Relaxed crystal structures

RbSbO2F2 (P4/mbm), relaxed in HSE06:
{"group": "P4/mbm", "cell": {"a": 5.295, "c": 6.642}, "sites": [["Rb", "2c", 0, 0.5, 0.5], ["Sb", "2a", 0, 0, 0], ["O", "4g", 0.1894, 0.6894, 0], ["F", "4e", 0, 0, 0.2986]]}

ThOF2 (P63/mmc), relaxed in HSE06:
{"group": "P6_3/mmc", "cell": {"a": 3.982, "c": 7.527}, "sites": [["Th", "2c", "1/3", "2/3", 0.25], ["O", "2b", 0, 0, 0.25], ["F", "4f", "1/3", "2/3", 0.5749]]}

PbB2O3F2 (P31m), relaxed in HSE06:
{"group": "P31m", "cell": {"a": 4.538, "c": 4.847}, "sites": [["Pb", "1a", 0, 0, 0.689], ["B", "2b", "1/3", "2/3", 0.1054], ["O", "3c", 0.4042, 0, 0.0063], ["F", "2b", "1/3", "2/3", 0.4013]]}

BaB2O3F2 (P31m), relaxed in HSE06:
{"group": "P31m", "cell": {"a": 4.562, "c": 4.886}, "sites": [["Ba", "1a", 0, 0, 0.59], ["B", "2b", "1/3", "2/3", 0.0728], ["O", "3c", 0.4072, 0, -0.0127], ["F", "2b", "1/3", "2/3", 0.3821]]}

SrB2O3F2 (P321), relaxed in HSE06:
{"group": "P321", "cell": {"a": 4.42, "c": 4.633}, "sites": [["Sr", "1b", 0, 0, 0.5], ["B", "2d", "1/3", "2/3", 0.0666], ["O", "3e", 0.3719, 0, 0], ["F", "2d", "1/3", "2/3", 0.4073]]}

BaB2O3F2 (P321), relaxed in HSE06:
{"group": "P321", "cell": {"a": 4.515, "c": 4.948}, "sites": [["Ba", "1b", 0, 0, 0.5], ["B", "2d", "1/3", "2/3", 0.0601], ["O", "3e", 0.3861, 0, 0], ["F", "2d", "1/3", "2/3", 0.3843]]}

BaB2O2F4 (C2), relaxed in HSE06:
{"group": "C2", "cell": {"a": 9.339, "b": 4.433, "c": 5.97, "beta": 107.58}, "sites": [["Ba", "2b", 0, 0.88, 0.5], ["B", "4c", 0.786, 0.3259, 0.1127], ["O", "4c", 0.779, 0.007, 0.0844], ["F", "4c", 0.9466, 0.3979, 0.2212], ["F", "4c", 0.7282, 0.4015, 0.3081]]}

BaB2O3F2 (C2), relaxed in HSE06:
{"group": "C2", "cell": {"a": 7.822, "b": 4.336, "c": 5.288, "beta": 93.57}, "sites": [["Ba", "2b", 0, 0.211, 0.5], ["B", "4c", 0.1666, 0.8069, 0.0551], ["O", "2a", 0, -0.0623, 0], ["O", "4c", 0.2953, 0.0448, 0.0932], ["F", "4c", 0.1633, 0.6867, 0.3361]]}

RaB2O3F2 (P321), relaxed in HSE06:
{"group": "P321", "cell": {"a": 4.563, "c": 5.134}, "sites": [["Ra", "1b", 0, 0, 0.5], ["B", "2d", "1/3", "2/3", 0.0567], ["O", "3e", 0.3933, 0, 0], ["F", "2d", "1/3", "2/3", 0.3718]]}

RaB2O3F2 (P31m), relaxed in HSE06:
{"group": "P31m", "cell": {"a": 4.611, "c": 5.031}, "sites": [["Ra", "1a", 0, 0, 0.595], ["B", "2b", "1/3", "2/3", 0.0727], ["O", "3c", 0.4175, 0, -0.012], ["F", "2b", "1/3", "2/3", 0.3722]]}

Ba2B2O3F4 (R32), relaxed in HSE06:
{"group": "R32", "cell": {"a": 4.496, "c": 25.388}, "sites": [["Ba", "6c", 0, 0, 0.0975], ["B", "6c", 0, 0, 0.3449], ["O", "9d", 0.385, 0, 0], ["F", "6c", 0, 0, 0.4087], ["F", "6c", 0, 0, 0.2012]]}
